Relaxed crystal structures

CaMg2N2 (P-3m1), relaxed in PBE:
{"group": "P-3m1", "cell": {"a": 3.555, "c": 6.117}, "sites": [["Ca", "1a", 0, 0, 0], ["Mg", "2d", "1/3", "2/3", 0.3589], ["N", "2d", "1/3", "2/3", 0.7342]]}

BaMg2P2 (P-3m1), relaxed in PBE:
{"group": "P-3m1", "cell": {"a": 4.382, "c": 7.597}, "sites": [["Ba", "1a", 0, 0, 0], ["Mg", "2d", "1/3", "2/3", 0.3768], ["P", "2d", "1/3", "2/3", 0.7243]]}

Na2MgO2 (P-3m1), relaxed in PBE:
{"group": "P-3m1", "cell": {"a": 3.312, "c": 7.967}, "sites": [["Mg", "1a", 0, 0, 0], ["Na", "2d", "1/3", "2/3", 0.2813], ["O", "2d", "1/3", "2/3", 0.8554]]}

Cu2MgO2 (P-3m1), relaxed in PBE:
{"group": "P-3m1", "cell": {"a": 2.968, "c": 6.819}, "sites": [["Mg", "1a", 0, 0, 0], ["Cu", "2d", "1/3", "2/3", 0.361], ["O", "2d", "1/3", "2/3", 0.8277]]}

Cu2MgS2 (P-3m1), relaxed in PBE:
{"group": "P-3m1", "cell": {"a": 3.804, "c": 6.301}, "sites": [["Mg", "1a", 0, 0, 0], ["Cu", "2d", "1/3", "2/3", 0.3892], ["S", "2d", "1/3", "2/3", 0.7666]]}
